Relaxed point defects in InPMgTe (Pmn21)

Each is one defect in a periodic cell, named by the atoms that it adds and removes. Nearby atoms may have rearranged, and its site needn't be the most stable one. Unless it was free, the lattice is the bulk crystal's, which may come from another functional.

One interstitial Te atom (In12Mg12P12Te13, charge -2), relaxed in r2SCAN+rVV10:
49
Lattice="0 7.7166 -7.0362 0 7.7166 7.0362 12.8023 0 0" pbc="T T T"
P 4.267 8.316 -4.401
P 0.221 8.22 -4.281
P 8.315 8.226 -4.281
Mg 4.266 10.733 -3.766
Mg 8.708 10.765 -3.791
Mg 12.625 10.759 -3.793
In 10.669 7.398 -3.508
In 2.255 7.172 -3.342
In 6.283 7.17 -3.349
Te 0.103 3.117 -1.179
Te 8.433 3.119 -1.186
Te 4.269 10.708 -0.985
Te 8.551 10.73 -1.004
Te 12.79 10.729 -1.005
P 10.665 6.965 -0.949
Te 4.265 3.008 -0.845
P 2.173 6.996 -0.804
P 6.354 6.996 -0.811
Mg 10.671 12.409 -0.457
Mg 2.132 12.325 -0.311
Mg 6.407 12.325 -0.308
Mg 2.125 4.595 -0.131
Mg 6.409 4.596 -0.139
Mg 10.667 4.551 -0.081
In 4.265 0.262 0.101
In 8.559 8.032 0.058
In 12.77 8.033 0.061
In 8.552 0.443 0.176
In 12.779 0.434 0.178
In 4.266 8.064 0.171
Te 10.669 2.25 1.502
Te 10.672 12.446 2.367
Te 2.298 12.309 2.464
Te 6.239 12.301 2.466
Te 2.071 4.591 2.638
Te 6.458 4.594 2.632
P 0.073 8.545 2.559
P 8.459 8.542 2.557
P 4.267 8.275 2.692
Te 10.663 5.229 2.766
Mg 0.054 10.96 3.121
Mg 8.487 10.959 3.114
Mg 4.265 10.652 3.422
In 2.07 7.324 3.614
In 6.466 7.324 3.612
In 10.669 7.768 3.649
P 2.093 7.043 6.141
P 6.437 7.043 6.141
P 10.663 7.143 6.112

One interstitial Te atom (In12Mg12P12Te13, charge -1, atomic moments summing to 0.6 μB), relaxed in r2SCAN+rVV10:
49
Lattice="0 7.7166 -7.0362 0 7.7166 7.0362 12.8023 0 0" pbc="T T T"
P 4.263 8.302 -4.415
P 0.187 8.211 -4.309
P 8.344 8.226 -4.308
Mg 4.28 10.723 -3.781
Mg 8.604 10.735 -3.703
Mg 12.746 10.715 -3.708
In 10.665 7.334 -3.49
In 2.241 7.146 -3.385
In 6.291 7.148 -3.395
Te 0.09 3.119 -1.164
Te 8.443 3.119 -1.173
Te 4.271 10.714 -1.005
Te 4.259 3.004 -0.86
P 6.363 7.011 -0.852
P 10.664 6.991 -0.935
Te 8.564 10.756 -0.947
Te 12.775 10.751 -0.95
P 2.163 7.008 -0.843
Mg 10.672 12.481 -0.449
Mg 2.144 12.317 -0.296
Mg 6.393 12.32 -0.287
Mg 2.134 4.611 -0.155
Mg 6.394 4.611 -0.175
Mg 10.664 4.584 -0.158
In 8.544 8.045 0.046
In 4.26 0.274 0.091
In 0.046 0.47 0.148
In 8.475 0.478 0.147
In 12.783 8.045 0.053
In 4.266 8.074 0.128
Te 10.666 2.417 1.641
Te 10.674 12.422 2.381
Te 2.286 12.28 2.473
Te 6.257 12.273 2.48
Te 2.097 4.585 2.611
Te 6.454 4.594 2.594
P 0.066 8.497 2.563
P 8.458 8.492 2.557
P 4.264 8.266 2.657
Te 10.694 5.164 2.858
Mg 0.051 10.918 3.125
Mg 8.496 10.913 3.115
Mg 4.266 10.634 3.412
In 2.087 7.3 3.599
In 6.44 7.299 3.6
In 10.661 7.817 3.673
P 2.104 7.029 6.126
P 6.417 7.031 6.128
P 10.659 7.247 6.154

One interstitial In atom (In13Mg12P12Te12, charge +3), relaxed in r2SCAN+rVV10:
49
Lattice="0 7.7166 -7.0362 0 7.7166 7.0362 12.8023 0 0" pbc="T T T"
P 8.649 8.389 -4.468
P 12.655 8.397 -4.487
P 4.265 8.492 -4.456
Mg 4.26 10.901 -3.719
Mg 0.139 10.823 -3.589
Mg 8.382 10.82 -3.574
In 2.231 7.39 -3.403
In 6.307 7.386 -3.399
In 10.658 7.179 -3.342
Te 4.305 3.064 -1.008
Te 4.282 10.736 -0.955
Te 12.773 2.993 -0.853
P 2.107 7.069 -0.9
P 6.425 7.069 -0.895
Te 0.046 10.79 -0.873
Te 8.52 10.796 -0.861
Te 8.616 2.969 -0.83
P 10.666 7.159 -0.831
Mg 2.168 4.633 -0.261
Mg 6.424 4.641 -0.238
Mg 10.701 4.797 -0.21
Mg 10.689 12.319 -0.206
Mg 2.208 12.31 -0.142
Mg 6.353 12.302 -0.123
In 0.115 0.146 0.007
In 8.399 0.109 0.033
In 4.26 0.441 0.064
In 0.026 8.136 0.122
In 4.264 8.083 0.079
In 8.504 8.138 0.123
In 10.652 2.051 1.323
Te 2.127 4.696 2.503
Te 6.398 4.694 2.518
P 4.261 8.416 2.598
Te 10.673 12.325 2.583
Te 6.455 12.439 2.648
Te 2.095 12.457 2.629
Te 10.661 4.6 2.66
P 0.02 8.383 2.651
P 8.5 8.375 2.654
Mg 4.271 10.843 3.257
Mg 0.005 10.791 3.352
Mg 8.554 10.776 3.361
In 2.163 7.333 3.571
In 6.355 7.333 3.577
In 10.662 7.509 3.635
P 2.233 6.972 6.095
P 6.283 6.959 6.101
P 10.661 7.021 6.128

P in place of one Mg atom (In12Mg11P13Te12, charge +3), relaxed in r2SCAN+rVV10:
48
Lattice="0 7.7166 -7.0362 0 7.7166 7.0362 12.8023 0 0" pbc="T T T"
P 4.312 8.349 -4.445
P 8.476 8.345 -4.443
P 12.797 8.597 -4.326
Mg 4.359 10.706 -3.67
Mg 8.436 10.706 -3.678
P 12.8 10.704 -3.689
In 6.394 7.236 -3.437
In 2.255 7.351 -3.389
In 10.535 7.352 -3.387
Te 0.016 10.746 -1.166
Te 0.009 3.126 -1.017
Te 4.283 3.062 -0.955
Te 8.539 3.058 -0.949
P 2.169 7.024 -0.874
P 10.626 7.026 -0.874
P 6.4 7.061 -0.902
Te 4.273 10.776 -0.921
Te 8.558 10.778 -0.928
Mg 10.661 4.596 -0.255
Mg 2.206 12.437 -0.285
Mg 10.631 12.429 -0.28
Mg 2.16 4.594 -0.244
Mg 6.412 4.649 -0.239
Mg 6.416 12.35 -0.163
In 12.797 0.538 0.045
In 12.799 7.932 0.038
In 4.298 0.401 0.058
In 8.501 0.395 0.058
In 4.294 8.102 0.088
In 8.502 8.107 0.089
Te 6.395 4.674 2.55
P 12.797 8.42 2.538
Te 2.095 12.444 2.486
Te 10.704 12.447 2.491
P 4.241 8.311 2.623
P 8.55 8.312 2.625
Te 6.4 12.283 2.601
Te 1.969 4.436 2.661
Te 10.825 4.434 2.652
Mg 4.206 10.774 3.294
Mg 8.595 10.775 3.299
Mg 12.799 10.845 3.258
In 6.397 7.324 3.634
In 2.082 7.486 3.663
In 10.711 7.477 3.66
P 6.398 7.029 6.144
P 2.104 7.136 6.166
P 10.694 7.128 6.165

P in place of one Mg atom (In12Mg11P13Te12, charge +1), relaxed in r2SCAN+rVV10:
48
Lattice="0 7.7166 -7.0362 0 7.7166 7.0362 12.8023 0 0" pbc="T T T"
P 4.271 8.382 -4.428
P 8.533 8.388 -4.429
P 0.015 8.319 -4.309
P 12.793 10.541 -3.797
Mg 4.285 10.785 -3.702
Mg 8.508 10.8 -3.718
In 2.237 7.244 -3.403
In 6.403 7.349 -3.436
In 10.575 7.257 -3.41
Te 0.013 10.668 -1.198
Te 4.264 3.062 -0.955
Te 8.547 3.067 -0.952
Te 0 3.12 -0.904
P 2.171 7.01 -0.873
P 10.633 7.016 -0.881
P 6.404 7.068 -0.903
Te 4.283 10.779 -0.933
Te 8.533 10.778 -0.944
Mg 10.684 12.377 -0.367
Mg 2.134 12.378 -0.349
Mg 6.405 4.646 -0.234
Mg 6.412 12.368 -0.178
Mg 2.169 4.616 -0.109
Mg 10.638 4.626 -0.109
In 4.278 0.384 0.069
In 8.528 0.385 0.07
In 0.001 0.461 0.101
In 0 7.978 0.053
In 4.287 8.102 0.096
In 8.519 8.107 0.096
Te 10.705 12.365 2.445
Te 6.386 4.675 2.547
Te 2.106 12.354 2.457
P 4.265 8.377 2.624
P 8.523 8.402 2.623
P 12.798 8.423 2.569
Te 6.399 12.387 2.594
Te 2.093 4.641 2.685
Te 10.676 4.688 2.677
Mg 4.25 10.807 3.294
Mg 8.557 10.828 3.299
Mg 12.801 10.816 3.349
In 6.401 7.345 3.607
In 2.114 7.409 3.611
In 10.668 7.423 3.606
P 2.107 7.105 6.146
P 6.403 7.052 6.135
P 10.695 7.109 6.142

P in place of one In atom (In11Mg12P13Te12, charge +2), relaxed in r2SCAN+rVV10:
48
Lattice="0 7.7166 -7.0362 0 7.7166 7.0362 12.8023 0 0" pbc="T T T"
P -0.001 8.284 -4.758
P 4.273 8.396 -4.382
P 8.52 8.397 -4.384
Mg 0.002 10.751 -3.935
Mg 4.267 10.803 -3.636
Mg 8.541 10.804 -3.636
In 2.171 7.263 -3.528
In 10.624 7.265 -3.534
In 6.397 7.319 -3.391
Te -0.001 10.685 -1.136
Te 4.268 3.081 -0.972
Te 8.527 3.083 -0.972
P 2.1 7.026 -0.968
P 10.695 7.025 -0.975
P 6.398 7.109 -0.855
Te 4.21 10.845 -0.868
Te 8.59 10.844 -0.868
Te 0 2.844 -0.827
Mg 6.398 4.679 -0.176
Mg 1.981 12.347 -0.187
Mg 10.818 12.348 -0.188
Mg 6.4 12.369 -0.174
Mg 2.188 4.644 -0.144
Mg 10.611 4.643 -0.147
P 12.8 0.407 0.036
In 12.797 8.082 0.021
In 4.282 0.476 0.132
In 8.517 0.478 0.129
In 4.217 8.111 0.084
In 8.58 8.111 0.083
Te 6.403 4.614 2.596
Te 2.146 4.681 2.621
Te 10.662 4.681 2.617
P 12.799 8.404 2.552
Te 2.115 12.307 2.584
Te 10.687 12.306 2.583
Te 6.4 12.385 2.598
P 4.238 8.332 2.652
P 8.556 8.334 2.651
Mg 0 10.754 3.347
Mg 4.295 10.759 3.281
Mg 8.505 10.76 3.281
In 6.398 7.29 3.588
In 2.057 7.376 3.606
In 10.738 7.378 3.603
P 6.398 7.069 6.141
P 1.855 7.184 6.262
P 10.938 7.184 6.256

P in place of one In atom (In11Mg12P13Te12, charge +1, atomic moments summing to 0.5 μB), loosely relaxed in r2SCAN+rVV10:
48
Lattice="0 7.7166 -7.0362 0 7.7166 7.0362 12.8023 0 0" pbc="T T T"
P -0.001 8.233 -4.73
P 4.266 8.382 -4.386
P 8.529 8.384 -4.391
Mg 0.002 10.721 -4.017
Mg 4.255 10.796 -3.661
Mg 8.55 10.797 -3.661
In 2.152 7.258 -3.516
In 10.646 7.261 -3.521
In 6.399 7.324 -3.395
Te 0 10.685 -1.179
P 2.114 7.076 -0.954
P 10.681 7.08 -0.958
Te 4.248 3.073 -0.945
Te 8.55 3.08 -0.947
P 6.397 7.085 -0.855
Te 4.245 10.831 -0.888
Te 8.557 10.83 -0.887
Te 12.801 3.07 -0.839
Mg 6.398 4.65 -0.184
Mg 2.153 4.691 -0.177
Mg 10.647 4.695 -0.178
Mg 2.007 12.311 -0.221
Mg 10.794 12.313 -0.223
Mg 6.401 12.384 -0.158
P 0 0.368 0.038
In 12.799 8.111 0.047
In 4.241 0.433 0.123
In 8.555 0.439 0.116
In 4.233 8.114 0.093
In 8.561 8.114 0.094
Te 2.126 12.306 2.549
Te 10.674 12.307 2.547
Te 6.402 4.613 2.594
Te 2.145 4.692 2.605
Te 10.661 4.691 2.604
P 12.798 8.439 2.588
Te 6.399 12.368 2.618
P 4.24 8.331 2.661
P 8.555 8.332 2.661
Mg 4.279 10.755 3.31
Mg 8.522 10.757 3.309
Mg 12.801 10.807 3.419
In 6.398 7.291 3.603
In 2.055 7.375 3.639
In 10.74 7.374 3.639
P 6.397 7.076 6.154
P 1.898 7.105 6.261
P 10.896 7.107 6.259

Te in place of one Mg atom (In12Mg11P12Te13, charge +2), relaxed in r2SCAN+rVV10:
48
Lattice="0 7.7166 -7.0362 0 7.7166 7.0362 12.8023 0 0" pbc="T T T"
P 12.8 8.18 -4.387
P 4.287 8.368 -4.44
P 8.507 8.366 -4.441
Mg 4.363 10.744 -3.695
Mg 8.432 10.748 -3.707
Te 12.793 10.686 -3.743
In 2.258 7.27 -3.401
In 6.398 7.306 -3.441
In 10.537 7.264 -3.404
Te 4.293 3.042 -0.977
Te 8.517 3.042 -0.97
Te 8.546 10.765 -0.955
Te 0.006 3.09 -0.89
P 2.164 7.045 -0.883
P 10.635 7.047 -0.887
P 6.4 7.057 -0.913
Te 4.279 10.766 -0.946
Te 0.016 10.753 -0.828
Mg 2.192 4.621 -0.265
Mg 10.62 4.624 -0.274
Mg 6.405 4.646 -0.243
Mg 6.415 12.35 -0.211
Mg 2.226 12.413 -0.233
Mg 10.602 12.408 -0.24
In -0.001 0.405 0.034
In 4.296 0.389 0.064
In 8.505 0.384 0.065
In 12.801 7.942 0.094
In 4.295 8.097 0.087
In 8.506 8.1 0.087
Te 6.391 4.694 2.53
Te 10.467 4.765 2.54
Te 2.115 12.361 2.538
Te 10.687 12.355 2.532
Te 2.321 4.75 2.556
P 4.274 8.377 2.608
P 8.52 8.381 2.61
P 12.799 8.399 2.601
Te 6.404 12.371 2.557
Mg 4.28 10.8 3.287
Mg 8.524 10.8 3.296
Mg 0.001 10.8 3.36
In 6.399 7.349 3.614
In 2.135 7.461 3.637
In 10.658 7.459 3.636
P 6.4 7.037 6.128
P 2.136 7.096 6.143
P 10.665 7.094 6.143

Te in place of one Mg atom (In12Mg11P12Te13, charge +1, atomic moments summing to 0.6 μB), relaxed in r2SCAN+rVV10:
48
Lattice="0 7.7166 -7.0362 0 7.7166 7.0362 12.8023 0 0" pbc="T T T"
P 0.008 7.822 -4.355
P 4.25 8.425 -4.432
P 8.561 8.423 -4.436
Te 12.741 10.253 -3.797
Mg 8.57 10.851 -3.756
Mg 4.221 10.848 -3.743
In 2.325 7.121 -3.405
In 10.49 7.114 -3.414
In 6.406 7.447 -3.439
Te 4.266 3.081 -0.95
Te 8.54 3.082 -0.95
Te 0.012 10.684 -0.99
Te 4.304 10.767 -0.977
Te 8.517 10.769 -0.987
P 2.18 7.009 -0.872
P 10.624 7.012 -0.88
P 6.404 7.087 -0.919
Te 0 3.093 -0.804
Mg 2.204 12.398 -0.378
Mg 10.621 12.396 -0.391
Mg 6.403 4.673 -0.241
Mg 6.412 12.367 -0.2
Mg 2.183 4.632 -0.068
Mg 10.621 4.638 -0.076
In 0.002 0.359 0.067
In 4.294 0.403 0.07
In 8.512 0.4 0.068
In 12.801 7.942 0.088
In 4.291 8.112 0.098
In 8.516 8.118 0.095
Te 2.152 12.262 2.44
Te 10.66 12.257 2.427
Te 6.389 4.656 2.535
P 4.317 8.428 2.615
P 8.48 8.441 2.612
P 0.002 8.491 2.582
Te 6.402 12.481 2.572
Te 2.144 4.848 2.686
Te 10.621 4.882 2.674
Mg 4.335 10.827 3.306
Mg 8.472 10.837 3.306
Mg 0.005 10.849 3.428
In 6.404 7.315 3.593
In 2.148 7.522 3.6
In 10.651 7.541 3.6
P 2.144 7.123 6.123
P 6.402 7.054 6.125
P 10.662 7.124 6.119

Te in place of one In atom (In11Mg12P12Te13, charge +3), relaxed in r2SCAN+rVV10:
48
Lattice="0 7.7166 -7.0362 0 7.7166 7.0362 12.8023 0 0" pbc="T T T"
P 0.001 8.313 -4.437
P 4.294 8.402 -4.386
P 8.503 8.4 -4.397
Mg 0.011 10.82 -3.773
Mg 4.317 10.807 -3.658
Mg 8.512 10.805 -3.677
In 2.258 7.256 -3.44
In 6.401 7.317 -3.396
In 10.548 7.267 -3.45
Te 8.546 3.05 -0.958
Te 0.013 3.122 -0.996
Te 4.275 3.05 -0.961
Te 12.795 10.703 -1.013
P 2.125 7.043 -0.913
P 6.391 7.084 -0.873
P 10.659 7.056 -0.922
Te 4.249 10.818 -0.898
Te 8.528 10.816 -0.915
Mg 6.408 4.651 -0.21
Mg 2.058 12.298 -0.17
Mg 10.719 12.285 -0.179
Mg 2.255 4.671 -0.116
Mg 10.573 4.677 -0.145
Mg 6.392 12.358 -0.145
In 12.793 8.06 0.043
Te 12.789 0.434 0.061
In 4.353 0.46 0.14
In 8.429 0.452 0.129
In 4.256 8.124 0.083
In 8.528 8.124 0.081
Te 2.165 4.648 2.634
Te 6.412 4.643 2.555
Te 10.662 4.645 2.611
P 4.266 8.362 2.631
P 8.525 8.367 2.629
P 12.797 8.367 2.572
Te 2.141 12.339 2.588
Te 10.662 12.346 2.579
Te 6.403 12.387 2.61
Mg 12.797 10.765 3.178
Mg 4.303 10.772 3.301
Mg 8.508 10.776 3.305
In 10.679 7.347 3.497
In 2.112 7.354 3.507
In 6.397 7.292 3.567
P 6.385 7.026 6.109
P 2.092 7.085 6.148
P 10.685 7.075 6.133

Te in place of one In atom (In11Mg12P12Te13, charge +1), relaxed in r2SCAN+rVV10:
48
Lattice="0 7.7166 -7.0362 0 7.7166 7.0362 12.8023 0 0" pbc="T T T"
P 12.801 8.266 -4.419
P 4.278 8.378 -4.395
P 8.517 8.379 -4.4
Mg 12.801 10.755 -3.827
Mg 4.286 10.792 -3.702
Mg 8.511 10.792 -3.702
In 2.203 7.259 -3.431
In 6.399 7.324 -3.402
In 10.594 7.261 -3.436
Te 0.001 3.494 -1.035
Te 0 10.701 -1.036
Te 4.252 3.034 -0.936
Te 8.549 3.039 -0.941
P 6.398 7.044 -0.875
P 2.157 7.109 -0.893
P 10.636 7.114 -0.899
Te 4.299 10.792 -0.938
Te 8.506 10.792 -0.937
Mg 6.401 4.618 -0.219
Mg 10.564 4.738 -0.155
Mg 2.109 12.251 -0.221
Mg 10.695 12.255 -0.221
Mg 2.239 4.734 -0.149
Mg 6.403 12.367 -0.149
Te -0.001 0.474 0.004
In 4.311 0.388 0.122
In 8.488 0.394 0.115
In 4.285 8.127 0.089
In 8.507 8.127 0.09
In 12.797 8.071 0.09
Te 2.161 12.347 2.531
Te 10.642 12.347 2.531
Te 2.141 4.649 2.613
Te 6.398 4.643 2.554
Te 10.657 4.644 2.607
P 4.272 8.364 2.634
P 8.524 8.363 2.634
P 12.799 8.394 2.635
Te 6.4 12.366 2.618
Mg 0 10.829 3.282
Mg 4.274 10.771 3.326
Mg 8.527 10.771 3.322
In 2.129 7.341 3.58
In 6.399 7.306 3.596
In 10.668 7.336 3.576
P 6.398 7.037 6.133
P 10.618 6.972 6.146
P 2.177 6.972 6.151

Te in place of one In atom (In11Mg12P12Te13, charge +2, atomic moments summing to 0.5 μB), relaxed in r2SCAN+rVV10:
48
Lattice="0 7.7166 -7.0362 0 7.7166 7.0362 12.8023 0 0" pbc="T T T"
P -0.001 8.282 -4.431
P 4.285 8.39 -4.391
P 8.51 8.389 -4.396
Mg 0.002 10.784 -3.82
Mg 4.301 10.799 -3.681
Mg 8.505 10.797 -3.683
In 2.228 7.256 -3.436
In 6.399 7.32 -3.399
In 10.571 7.259 -3.443
Te 8.547 3.037 -0.953
Te 0.003 3.359 -1.016
Te -0.001 10.696 -1.044
Te 4.258 3.036 -0.948
P 2.141 7.077 -0.902
P 6.396 7.058 -0.875
P 10.651 7.081 -0.91
Te 4.281 10.801 -0.92
Te 8.517 10.8 -0.921
Mg 6.403 4.627 -0.221
Mg 2.084 12.264 -0.206
Mg 10.715 12.261 -0.209
Mg 2.258 4.71 -0.122
Mg 10.549 4.712 -0.13
Mg 6.4 12.359 -0.139
Te 12.797 0.464 0.033
In 4.328 0.418 0.13
In 8.465 0.419 0.125
In 4.274 8.123 0.086
In 8.518 8.122 0.085
In 12.796 8.07 0.068
Te 2.153 12.347 2.548
Te 10.652 12.347 2.545
Te 6.403 4.642 2.55
Te 2.152 4.653 2.631
Te 10.654 4.651 2.625
P 4.269 8.363 2.633
P 8.524 8.363 2.631
P 12.798 8.391 2.604
Te 6.401 12.374 2.62
Mg 0.001 10.808 3.237
Mg 4.283 10.772 3.313
Mg 8.52 10.773 3.31
In 2.117 7.354 3.545
In 10.676 7.351 3.541
In 6.397 7.295 3.583
P 6.395 7.028 6.124
P 10.661 7.017 6.144
P 2.126 7.021 6.15

Mg in place of one P atom (In12Mg13P11Te12, charge +1), loosely relaxed in r2SCAN+rVV10:
48
Lattice="0 7.7166 -7.0362 0 7.7166 7.0362 12.8023 0 0" pbc="T T T"
Mg 0.073 6.782 -4.758
P 8.426 8.467 -4.492
P 4.343 8.472 -4.418
Mg 0.184 10.255 -3.837
Mg 8.565 10.886 -3.755
Mg 4.401 10.876 -3.705
In 6.356 7.334 -3.409
In 10.204 7.372 -3.178
In 2.193 7.869 -3.146
Te 0.015 3.219 -1.1
Te 12.797 10.714 -1.018
Te 8.503 10.811 -0.969
Te 4.276 3.088 -0.937
Te 8.549 3.091 -0.936
P 6.41 7.085 -0.886
Te 4.254 10.802 -0.912
P 2.239 7.04 -0.758
P 10.66 7.087 -0.76
Mg 10.67 12.381 -0.397
Mg 2.099 12.405 -0.293
Mg 6.403 4.669 -0.205
Mg 6.377 12.389 -0.201
Mg 2.176 4.631 -0.115
Mg 10.669 4.636 -0.142
In 8.515 0.355 -0.012
In 12.632 0.647 0.028
In 4.197 0.396 0.079
In 0.102 8.109 0.126
In 8.482 8.175 0.124
In 4.324 8.138 0.177
Te 10.743 12.54 2.467
Te 2.135 12.589 2.542
Te 2.117 4.522 2.641
Te 10.887 4.457 2.602
Te 6.472 4.782 2.562
P 8.545 8.422 2.633
P 12.792 8.351 2.633
Te 6.43 12.373 2.587
P 4.225 8.417 2.69
Mg 0.075 10.797 3.179
Mg 4.242 10.845 3.341
Mg 8.583 10.824 3.348
In 10.65 7.25 3.507
In 2.108 7.281 3.621
In 6.385 7.432 3.637
P 10.628 7.081 6.018
P 2.027 7.136 6.159
P 6.341 7.08 6.151

Mg in place of one P atom (In12Mg13P11Te12, charge +3), loosely relaxed in r2SCAN+rVV10:
48
Lattice="0 7.7166 -7.0362 0 7.7166 7.0362 12.8023 0 0" pbc="T T T"
P 4.274 8.422 -4.334
P 8.543 8.417 -4.327
Mg 4.383 10.839 -3.683
Mg 8.423 10.838 -3.703
Mg 12.785 10.383 -3.475
In 6.408 7.32 -3.344
In 10.768 7.609 -3.264
In 2.109 7.543 -3.244
Te 0.004 3.58 -1.163
Te 4.219 3.08 -0.925
Te 8.599 3.078 -0.923
Te 4.387 10.758 -0.904
Te 8.399 10.759 -0.924
P 6.405 7.045 -0.827
P 2.129 7.132 -0.723
P 10.678 7.142 -0.74
Te 12.788 10.848 -0.703
Mg 2.309 12.33 -0.415
Mg 10.466 12.331 -0.379
Mg 6.409 4.615 -0.226
Mg 6.398 12.437 -0.061
Mg 2.239 4.716 -0.017
Mg 10.572 4.732 -0.029
In 4.27 0.453 0.172
In 8.53 0.454 0.182
In 4.323 8.116 0.182
In 8.491 8.123 0.172
In 12.8 8.113 0.284
Mg 12.796 13.925 0.859
Te 2.109 12.631 2.457
Te 10.702 12.648 2.474
Te 6.4 4.78 2.554
Te 2.03 4.434 2.733
Te 10.769 4.45 2.718
P 4.238 8.393 2.711
P 8.557 8.399 2.699
Te 6.403 12.347 2.694
P 12.796 8.338 2.894
Mg 12.799 10.911 3.074
Mg 4.189 10.83 3.341
Mg 8.618 10.835 3.346
In 2.213 7.141 3.604
In 10.575 7.146 3.601
In 6.4 7.401 3.695
In 12.796 8.603 5.746
P 6.4 7.112 6.228
P 10.759 7.127 6.246
P 2.033 7.131 6.25

Mg in place of one P atom (In12Mg13P11Te12, charge +5), loosely relaxed in r2SCAN+rVV10:
48
Lattice="0 7.7166 -7.0362 0 7.7166 7.0362 12.8023 0 0" pbc="T T T"
P 4.334 8.502 -4.406
P 8.498 8.502 -4.405
Te 6.385 4.741 -4.315
Mg 4.452 10.862 -3.581
Mg 8.331 10.857 -3.574
In 6.415 7.429 -3.362
Mg 12.792 11.336 -3.317
In 2.754 7.143 -3.093
In 10.066 7.13 -3.087
Te 0.002 3.594 -1.102
Te 4.214 3.018 -0.985
Te 8.596 3.023 -0.988
P 6.408 6.99 -0.863
Te 4.421 10.668 -0.854
Te 8.38 10.664 -0.848
P 2.192 7.063 -0.683
P 10.631 7.059 -0.675
Te 12.799 10.896 -0.647
Mg 2.415 12.339 -0.55
Mg 10.381 12.351 -0.586
Mg 6.404 4.542 -0.301
Mg 2.293 4.644 -0.009
Mg 10.519 4.641 0
Mg 6.401 12.383 -0.022
In 4.305 0.412 0.109
In 8.505 0.422 0.109
In 0.012 8.06 0.22
In 4.379 8.038 0.254
In 8.441 8.031 0.253
Mg 12.793 13.681 0.643
Te 2.099 12.603 2.39
Te 10.678 12.591 2.384
Te 6.396 4.773 2.478
Te 2.23 4.623 2.745
P 4.31 8.433 2.73
P 8.493 8.434 2.727
Te 10.549 4.634 2.758
P 0.004 8.401 2.796
Mg 12.791 10.928 3.168
Mg 4.233 10.855 3.28
Mg 8.539 10.857 3.274
In 2.235 7.324 3.607
In 10.575 7.34 3.606
In 6.403 7.342 3.708
In 0.01 8.624 5.881
P 6.406 7.023 6.213
P 2.037 7.131 6.232
P 10.777 7.142 6.237

Mg in place of one P atom (In12Mg13P11Te12, charge -1), relaxed in r2SCAN+rVV10:
48
Lattice="0 7.7166 -7.0362 0 7.7166 7.0362 12.8023 0 0" pbc="T T T"
Mg 0 6.845 -4.608
P 4.39 8.42 -4.442
P 8.421 8.402 -4.439
Mg 12.797 9.96 -3.828
Mg 4.336 10.834 -3.787
Mg 8.468 10.818 -3.788
In 6.4 7.303 -3.435
In 10.612 7.941 -3.194
In 2.192 7.975 -3.208
Te 0.001 3.139 -1.136
Te 0.004 10.667 -0.995
Te 4.266 10.765 -0.97
Te 8.534 10.757 -0.971
Te 4.268 3.05 -0.945
Te 8.538 3.045 -0.944
P 6.395 7.053 -0.899
P 2.198 7.018 -0.802
P 10.591 7.009 -0.783
Mg 10.697 12.347 -0.295
Mg 2.105 12.352 -0.281
Mg 2.136 4.605 -0.155
Mg 6.403 4.639 -0.229
Mg 6.403 12.342 -0.225
Mg 10.669 4.595 -0.146
In 4.234 0.328 0.071
In 8.569 0.323 0.072
In 0 0.548 0.064
In 12.797 8.009 0.119
In 4.291 8.086 0.137
In 8.498 8.083 0.143
Te 6.407 4.781 2.55
Te 2.085 12.561 2.53
Te 10.723 12.554 2.517
Te 1.985 4.398 2.602
Te 10.817 4.392 2.612
P 12.8 8.288 2.635
Te 6.404 12.306 2.573
P 4.23 8.405 2.65
P 8.564 8.407 2.654
Mg 0.002 10.767 3.119
Mg 4.177 10.837 3.323
Mg 8.632 10.837 3.325
In 2.139 7.182 3.541
In 10.657 7.184 3.541
In 6.397 7.447 3.639
P 2.123 7.049 6.061
P 6.4 7.047 6.148
P 10.682 7.047 6.06

Mg in place of one P atom (In12Mg13P11Te12, charge -3), loosely relaxed in r2SCAN+rVV10:
48
Lattice="0 7.7166 -7.0362 0 7.7166 7.0362 12.8023 0 0" pbc="T T T"
In 12.415 7.817 -6.076
P 4.041 8.298 -4.455
P 8.45 8.308 -4.367
Mg 12.74 10.27 -3.831
Mg 8.515 10.727 -3.782
Mg 4.176 10.705 -3.728
In 6.258 7.355 -3.491
In 1.497 7.514 -3.517
In 10.93 7.877 -3.4
Te 12.785 3.058 -0.99
Te 8.543 10.732 -0.966
Te 12.795 10.81 -0.97
Te 8.485 3.06 -0.919
P 6.354 7.063 -0.907
P 10.681 7.08 -0.88
P 2.127 7.168 -0.895
Te 4.21 10.817 -0.934
Te 4.176 3.031 -0.833
Mg 6.34 4.656 -0.192
Mg 10.689 4.659 -0.234
Mg 1.994 4.803 -0.227
Mg 6.415 12.25 -0.143
Mg 10.639 12.351 -0.129
Mg 2.079 12.474 -0.141
In 4.429 0.117 0.084
In 8.532 8.043 0.07
In 4.242 8.097 0.136
In 8.587 0.337 0.155
In 12.8 8.118 0.165
Mg 1.963 1.715 0.884
Te 10.708 4.531 2.559
Te 1.988 4.556 2.622
Te 6.338 4.593 2.59
P 8.538 8.347 2.615
Te 2.146 12.304 2.617
Te 6.353 12.271 2.636
Te 10.614 12.465 2.649
P 4.302 8.338 2.675
P 12.781 8.357 2.69
Mg 8.578 10.77 3.323
Mg 12.742 10.813 3.262
Mg 4.203 10.718 3.392
In 10.652 7.235 3.606
In 6.429 7.298 3.601
In 2.143 7.288 3.682
P 6.538 6.935 6.131
P 10.635 7.016 6.128
P 2.116 7.218 6.25
